Relaxed structures from a DFT study of interstitial H near the interface of SiO2 on the polar faces of 4H-SiC (model 3)

They can include metastable forms and reference structures, such as a clean host or a free molecule. Learned potentials proposed many of the starting structures, and made any amorphous part.

A periodic cell (C182H16O124Si238), relaxed in HSE06:
560
Lattice="10.6704 11.089 0 -11.524 11.089 0 -0.2774 0.1456 26.3739" pbc="T T T"
C 4.114 4.495 0.613
C 3.27 7.485 0.594
C 3.687 15.584 0.613
C 2.843 18.574 0.594
C -0.972 3.014 0.74
C -5.593 9.646 0.688
C 5.504 9.646 0.688
C -3.495 11.879 0.681
C 7.602 11.879 0.681
C -6.5 12.616 0.71
C 4.598 12.616 0.71
C -1.399 14.103 0.74
C -4.395 14.855 0.686
C 6.702 14.855 0.686
C 0.034 0.055 0.757
C 1.952 2.184 0.757
C 1.149 5.221 0.755
C -1.806 5.969 0.8
C -4.79 6.711 0.77
C 6.307 6.711 0.77
C 0.329 8.173 0.801
C -2.589 8.98 0.822
C 8.508 8.98 0.822
C -8.69 10.413 0.84
C 2.407 10.413 0.84
C -0.393 11.144 0.757
C 1.525 13.273 0.757
C 0.722 16.31 0.755
C -2.233 17.058 0.8
C -0.097 19.262 0.801
Si -7.815 13.841 1.246
Si 3.282 13.841 1.246
Si 0.722 3.499 1.347
Si -2.254 4.244 1.329
Si 2.86 5.741 1.273
Si -6.091 7.942 1.309
Si 5.006 7.942 1.309
Si -6.915 10.886 1.29
Si 4.182 10.886 1.29
Si -1.756 12.354 1.285
Si 9.341 12.354 1.285
Si -4.792 13.117 1.318
Si 6.306 13.117 1.318
Si 0.295 14.588 1.347
Si -2.681 15.333 1.329
Si -5.682 16.071 1.31
Si 5.415 16.071 1.31
Si 2.433 16.83 1.273
Si -0.11 6.457 1.376
Si -3.073 7.206 1.356
Si 2.025 8.66 1.38
Si -0.872 9.447 1.415
Si -3.926 10.183 1.375
Si 7.171 10.183 1.375
Si -0.537 17.546 1.376
Si -3.5 18.295 1.356
Si 1.598 19.749 1.38
Si -1.299 20.536 1.415
Si -9.903 11.634 1.63
Si 1.194 11.634 1.63
C 0.743 3.499 3.237
C -2.247 4.237 3.221
C 2.881 5.731 3.182
C -3.085 7.217 3.238
C -6.092 7.942 3.203
C 5.005 7.942 3.203
C -3.935 10.163 3.245
C 7.163 10.163 3.245
C -6.933 10.888 3.203
C 4.164 10.888 3.203
C -1.798 12.365 3.206
C 9.299 12.365 3.206
C -4.8 13.111 3.205
C 6.297 13.111 3.205
C -7.806 13.851 3.171
C 3.291 13.851 3.171
C 0.316 14.588 3.237
C -2.674 15.326 3.221
C -5.67 16.069 3.199
C 5.427 16.069 3.199
C 2.454 16.82 3.182
C -3.512 18.306 3.238
C -0.102 6.46 3.258
C 2.037 8.667 3.265
C -0.924 9.426 3.29
C -0.528 17.549 3.258
C 1.61 19.756 3.265
C -1.35 20.515 3.29
C -9.913 11.633 3.418
C 1.184 11.633 3.418
Si 2.455 4.002 3.832
Si -3.526 5.475 3.84
Si 4.579 6.216 3.834
Si -5.227 11.387 3.85
Si 5.87 11.387 3.85
Si -3.089 13.599 3.84
Si 8.009 13.599 3.84
Si -6.092 14.345 3.822
Si 5.006 14.345 3.822
Si 2.028 15.091 3.832
Si -3.953 16.564 3.84
Si 4.152 17.305 3.834
Si 0.307 1.794 3.911
Si -0.536 4.737 3.864
Si 1.607 6.945 3.874
Si -1.375 7.697 3.883
Si -4.379 8.433 3.852
Si 6.719 8.433 3.852
Si -7.358 9.169 3.864
Si 3.739 9.169 3.864
Si 0.764 9.886 3.949
Si -2.221 10.653 3.876
Si 8.876 10.653 3.876
Si -8.183 12.138 3.889
Si 2.914 12.138 3.889
Si -0.12 12.883 3.911
Si -0.963 15.826 3.864
Si 1.18 18.034 3.874
Si -1.802 18.786 3.883
Si 0.338 20.975 3.949
C 2.46 4.001 5.733
C -3.522 5.476 5.734
C 4.584 6.217 5.729
C -4.379 8.428 5.743
C 6.718 8.428 5.743
C -5.225 11.383 5.741
C 5.872 11.383 5.741
C -3.089 13.601 5.736
C 8.008 13.601 5.736
C -6.084 14.345 5.72
C 5.013 14.345 5.72
C 2.033 15.09 5.733
C -3.949 16.565 5.734
C 4.157 17.306 5.729
C 0.318 1.788 5.788
C -0.527 4.74 5.756
C 1.609 6.952 5.764
C -1.38 7.696 5.771
C -7.36 9.174 5.757
C 3.737 9.174 5.757
C 0.759 9.901 5.82
C -2.231 10.648 5.766
C 8.867 10.648 5.766
C -8.197 12.135 5.773
C 2.901 12.135 5.773
C -0.109 12.877 5.788
C -0.954 15.829 5.756
C 1.182 18.041 5.764
C -1.807 18.785 5.771
C 0.332 20.99 5.82
Si -4.802 13.111 6.348
Si 6.295 13.111 6.348
Si -5.661 16.073 6.348
Si 5.437 16.073 6.348
Si 0.756 3.515 6.385
Si -2.236 4.243 6.356
Si 2.886 5.721 6.375
Si -0.097 6.465 6.388
Si -3.091 7.2 6.367
Si -6.085 7.936 6.371
Si 5.012 7.936 6.371
Si 2.039 8.669 6.41
Si -0.956 9.415 6.413
Si -3.943 10.148 6.37
Si 7.154 10.148 6.37
Si -6.927 10.894 6.383
Si 4.17 10.894 6.383
Si -9.915 11.642 6.405
Si 1.183 11.642 6.405
Si -1.813 12.373 6.383
Si 9.284 12.373 6.383
Si -7.784 13.863 6.368
Si 3.313 13.863 6.368
Si 0.329 14.604 6.385
Si -2.662 15.332 6.356
Si 2.459 16.81 6.375
Si -0.524 17.554 6.388
Si -3.518 18.289 6.367
Si 1.613 19.758 6.41
Si -1.382 20.504 6.413
C -2.226 4.248 8.236
C -3.084 7.203 8.248
C -4.804 13.107 8.229
C 6.293 13.107 8.229
C -7.791 13.861 8.248
C 3.306 13.861 8.248
C -2.653 15.337 8.236
C -5.662 16.074 8.233
C 5.435 16.074 8.233
C -3.511 18.292 8.248
C 0.762 3.514 8.272
C 2.882 5.724 8.264
C -0.09 6.476 8.277
C -6.088 7.933 8.258
C 5.009 7.933 8.258
C 2.035 8.675 8.297
C -0.953 9.419 8.301
C -3.941 10.139 8.256
C 7.156 10.139 8.256
C -6.935 10.891 8.263
C 4.162 10.891 8.263
C -9.919 11.643 8.297
C 1.178 11.643 8.297
C -1.808 12.369 8.257
C 9.289 12.369 8.257
C 0.335 14.603 8.272
C 2.456 16.813 8.264
C -0.517 17.564 8.277
C 1.608 19.763 8.297
C -1.379 20.508 8.301
Si -3.941 3.753 8.83
Si -4.368 14.842 8.83
Si 2.041 2.283 8.916
Si -0.951 3.003 8.871
Si 4.152 4.489 8.884
Si 1.18 5.239 8.91
Si -1.798 5.979 8.877
Si -4.789 6.712 8.863
Si 6.308 6.712 8.863
Si 3.306 7.438 8.92
Si 0.329 8.196 8.944
Si -2.654 8.915 8.917
Si -5.653 9.657 8.881
Si 5.445 9.657 8.881
Si -8.64 10.402 8.915
Si 2.458 10.402 8.915
Si -0.535 11.146 8.928
Si 10.562 11.146 8.928
Si -3.516 11.87 8.858
Si 7.581 11.87 8.858
Si -6.521 12.625 8.868
Si 4.576 12.625 8.868
Si 1.614 13.372 8.916
Si -1.377 14.092 8.871
Si 3.725 15.578 8.884
Si 0.754 16.328 8.91
Si -2.224 17.068 8.877
Si 2.88 18.527 8.92
Si -0.097 19.285 8.944
Si -3.081 20.004 8.917
C -0.949 2.992 10.747
C -3.935 3.755 10.691
C -4.779 6.715 10.738
C -3.521 11.858 10.727
C 7.576 11.858 10.727
C -6.531 12.624 10.749
C 4.566 12.624 10.749
C -1.375 14.081 10.747
C -4.362 14.844 10.691
C -5.206 17.804 10.738
C -0.115 0.066 10.836
C 4.144 4.49 10.775
C 1.176 5.243 10.807
C -1.778 5.984 10.759
C 3.298 7.433 10.828
C -2.642 8.904 10.828
C -5.655 9.65 10.764
C 5.442 9.65 10.764
C -8.642 10.407 10.807
C 2.455 10.407 10.807
C -0.541 11.155 10.836
C -9.479 13.379 10.822
C 1.618 13.379 10.822
C 3.717 15.579 10.775
C 0.749 16.332 10.807
C -2.205 17.073 10.759
C 2.871 18.522 10.828
C -3.068 19.993 10.828
C 0.337 8.211 10.861
C -0.09 19.3 10.861
Si -2.217 4.248 11.3
Si -5.224 4.986 11.295
Si -4.803 13.11 11.271
Si 6.294 13.11 11.271
Si -2.643 15.337 11.3
Si -5.651 16.075 11.295
Si 0.738 3.518 11.404
Si -3.074 7.158 11.428
Si -6.074 7.919 11.382
Si 5.023 7.919 11.382
Si -3.943 10.138 11.379
Si 7.154 10.138 11.379
Si -6.926 10.892 11.385
Si 4.171 10.892 11.385
Si -9.918 11.65 11.432
Si 1.179 11.65 11.432
Si -1.859 12.383 11.42
Si 9.239 12.383 11.42
Si 0.311 14.607 11.404
Si -3.501 18.247 11.428
Si 2.871 5.704 11.47
Si -0.087 6.48 11.457
Si -9.047 8.699 11.488
Si 2.05 8.699 11.488
Si -0.948 9.439 11.509
Si -7.763 13.869 11.463
Si 3.334 13.869 11.463
Si 2.444 16.792 11.47
Si -0.513 17.569 11.457
Si -1.375 20.528 11.509
C -2.188 4.26 13.12
C -5.241 4.992 13.108
C -4.808 13.09 13.079
C 6.289 13.09 13.079
C -2.615 15.349 13.12
C -5.668 16.081 13.108
C 0.708 3.526 13.283
C -6.068 7.884 13.254
C 5.029 7.884 13.254
C -3.956 10.113 13.251
C 7.141 10.113 13.251
C -6.905 10.888 13.267
C 4.192 10.888 13.267
C -9.917 11.685 13.314
C 1.18 11.685 13.314
C -1.915 12.396 13.344
C 9.183 12.396 13.344
C 0.282 14.615 13.283
C 2.864 5.682 13.428
C -0.061 6.494 13.376
C -3.069 7.109 13.351
C -9.014 8.729 13.422
C 2.083 8.729 13.422
C -7.728 13.877 13.441
C 3.37 13.877 13.441
C 2.437 16.771 13.428
C -0.488 17.583 13.376
C -3.496 18.198 13.351
C -0.942 9.467 13.468
C -1.369 20.556 13.468
Si 0.238 1.803 13.83
Si -2.816 2.661 13.842
Si -4.355 8.355 13.829
Si 6.742 8.355 13.829
Si -5.198 11.427 13.761
Si 5.9 11.427 13.761
Si -0.189 12.892 13.83
Si -3.243 13.75 13.842
Si -0.584 4.768 13.879
Si -3.561 5.269 13.863
Si 4.633 6.143 13.851
Si -8.163 12.119 13.909
Si 2.934 12.119 13.909
Si -5.874 14.395 13.872
Si 5.223 14.395 13.872
Si -1.011 15.857 13.879
Si -3.988 16.358 13.863
Si 4.206 17.232 13.851
Si 2.389 3.92 14.029
Si 1.651 7.004 14.029
Si -1.383 7.689 14.003
Si -7.239 9.166 13.953
Si 3.859 9.166 13.953
Si -2.319 10.667 13.986
Si 8.778 10.667 13.986
Si 1.962 15.008 14.029
Si 1.224 18.093 14.029
Si -1.81 18.778 14.003
Si -10.289 10.001 14.059
Si 0.808 10.001 14.059
C -3.935 3.735 15.084
C -4.361 14.824 15.084
O 0.088 1.877 15.441
O -5.068 11.651 15.375
O 6.029 11.651 15.375
O -0.338 12.966 15.441
O -0.89 4.842 15.51
O -6.241 5.937 15.461
O 4.856 5.937 15.461
H -1.403 7.66 15.484
O -4.385 8.251 15.452
O 6.712 8.251 15.452
O -8.103 11.937 15.531
O 2.994 11.937 15.531
O -1.317 15.931 15.51
H -1.83 18.749 15.484
O -6.861 9.143 15.582
O 4.236 9.143 15.582
O -2.637 10.68 15.619
O 8.46 10.68 15.619
O 2.048 3.642 15.66
O 1.77 7.207 15.666
O -10.084 10.255 15.703
O 1.013 10.255 15.703
O 1.621 14.731 15.66
O 1.343 18.296 15.666
H -3.931 3.729 16.169
H -4.358 14.818 16.169
Si -3.984 11.101 16.438
Si 7.113 11.101 16.438
Si 1.011 2.657 16.504
Si -5.539 8.741 16.474
Si 5.558 8.741 16.474
Si 0.585 13.746 16.504
Si -9.129 11.267 16.584
Si 1.968 11.267 16.584
Si -0.581 4.894 17.094
Si 4.713 6.045 17.056
Si -1.008 15.983 17.094
Si 4.286 17.134 17.056
Si 1.865 6.767 17.22
Si 1.438 17.856 17.22
O -4.792 9.947 17.259
O 6.305 9.947 17.259
O -9.823 12.547 17.32
O 1.275 12.547 17.32
O 0.005 3.44 17.498
O 0.593 5.881 17.491
O 3.179 5.885 17.475
O -5.875 7.528 17.486
O 5.222 7.528 17.486
O -3.61 12.28 17.456
O 7.487 12.28 17.456
O -0.422 14.529 17.498
O 0.166 16.97 17.491
O 2.753 16.974 17.475
O -8.383 10.545 17.807
O 2.714 10.545 17.807
O -6.02 15.945 17.785
O 5.078 15.945 17.785
O -1.764 5.5 18.025
O -2.191 16.589 18.025
O 1.83 7.855 18.415
O 1.403 18.944 18.415
Si -3.916 12.748 18.949
Si 7.181 12.748 18.949
O -4.483 14.258 18.988
O 6.614 14.258 18.988
Si -5.79 15.187 19.19
Si 5.307 15.187 19.19
Si -1.466 6.28 19.444
O -0.577 7.651 19.428
Si -8.513 10.539 19.42
Si 2.585 10.539 19.42
Si -1.893 17.369 19.444
O -1.004 18.74 19.428
O -7.046 14.264 19.625
O 4.051 14.264 19.625
Si 0.921 8.222 19.717
O -4.989 11.769 19.677
O 6.108 11.769 19.677
Si 0.494 19.311 19.717
O -9.932 9.832 19.834
O 1.166 9.832 19.834
O -2.524 12.68 19.773
O 8.573 12.68 19.773
O -7.26 9.625 19.913
O 3.837 9.625 19.913
O -2.916 6.702 19.995
O -3.343 17.791 19.995
O -8.456 12.034 20.057
O 2.642 12.034 20.057
O -5.092 5.216 20.32
O -5.519 16.305 20.32
O -0.691 5.186 20.368
O -1.117 16.275 20.368
O -5.221 7.866 20.507
O 5.876 7.866 20.507
Si -4.316 6.556 20.774
Si -7.671 13.273 20.755
Si 3.426 13.273 20.755
Si -4.743 17.645 20.774
Si -6.316 8.938 21.031
Si 4.781 8.938 21.031
O 1.372 7.63 21.167
O 0.945 18.719 21.167
Si -5.239 11.691 21.287
Si 5.858 11.691 21.287
Si -2.464 12.763 21.378
Si 8.634 12.763 21.378
O -5.506 10.161 21.736
O 5.592 10.161 21.736
O -6.493 12.63 21.662
O 4.605 12.63 21.662
O -8.588 14.148 21.749
O 2.509 14.148 21.749
O -1.654 3.166 21.81
Si -0.736 4.485 21.82
O -2.081 14.255 21.81
Si -1.163 15.574 21.82
O -7.279 8.14 22.043
O 3.818 8.14 22.043
O -1.405 11.727 22.008
O 9.692 11.727 22.008
O -3.918 12.328 21.968
O 7.18 12.328 21.968
O 2.801 5.707 22.096
O 2.374 16.796 22.096
O -3.976 6.378 22.35
Si 2.478 7.283 22.298
O -4.403 17.467 22.35
Si 2.051 18.372 22.298
O 0.707 4.146 22.43
O 0.28 15.235 22.43
Si 2.305 4.259 22.62
Si 1.878 15.348 22.62
O -1.46 5.523 22.801
O -1.886 16.612 22.801
O -2.335 9.626 23.28
O 8.762 9.626 23.28
Si -2.849 5.987 23.428
Si -3.275 17.076 23.428
Si -1.595 11.056 23.457
Si 9.502 11.056 23.457
O 2.031 7.601 23.86
O 1.605 18.69 23.86
O -11.224 11.046 24.127
O -0.127 11.046 24.127
O 2.707 4.191 24.203
O 2.28 15.28 24.203
O -2.435 7.268 24.299
O -2.861 18.357 24.299
Si -3.027 8.734 24.436
Si -3.454 19.823 24.436
O -3.361 4.921 24.499
O -4.632 8.63 24.541
O 6.465 8.63 24.541
O -2.506 11.908 24.472
O 8.591 11.908 24.472
O -3.787 16.01 24.499
O -6.258 15.201 24.627
O 4.84 15.201 24.627
O -7.125 9.103 24.699
O 3.972 9.103 24.699
O -5.145 11.108 24.687
O 5.952 11.108 24.687
O -4.375 13.522 24.678
O 6.722 13.522 24.678
O 4.077 6.397 24.772
O 3.65 17.486 24.772
Si 3.91 4.816 25.117
Si -7.922 7.727 25.058
Si 3.175 7.727 25.058
Si 3.483 15.905 25.117
Si -5.707 9.675 25.209
Si 5.39 9.675 25.209
Si -3.936 12.082 25.203
Si 7.161 12.082 25.203
Si -4.775 14.965 25.207
Si 6.322 14.965 25.207
Si -10.704 11.488 25.579
Si 0.393 11.488 25.579
O 1.362 1.969 25.732
O 0.935 13.058 25.732
O -2.542 9.409 25.813
O 8.555 9.409 25.813
O -9.357 10.556 25.807
O 1.74 10.556 25.807
H -1.215 3.182 26.017
H 0.817 5.359 26.031
H -5.048 6.858 26.05
H 6.049 6.858 26.05
H -6.77 12.744 25.986
H 4.327 12.744 25.986
H -1.641 14.271 26.017
H 0.39 16.448 26.031
H -2.053 6.134 26.085
H 0.05 8.33 26.078
H -2.48 17.223 26.085
H -0.376 19.419 26.078
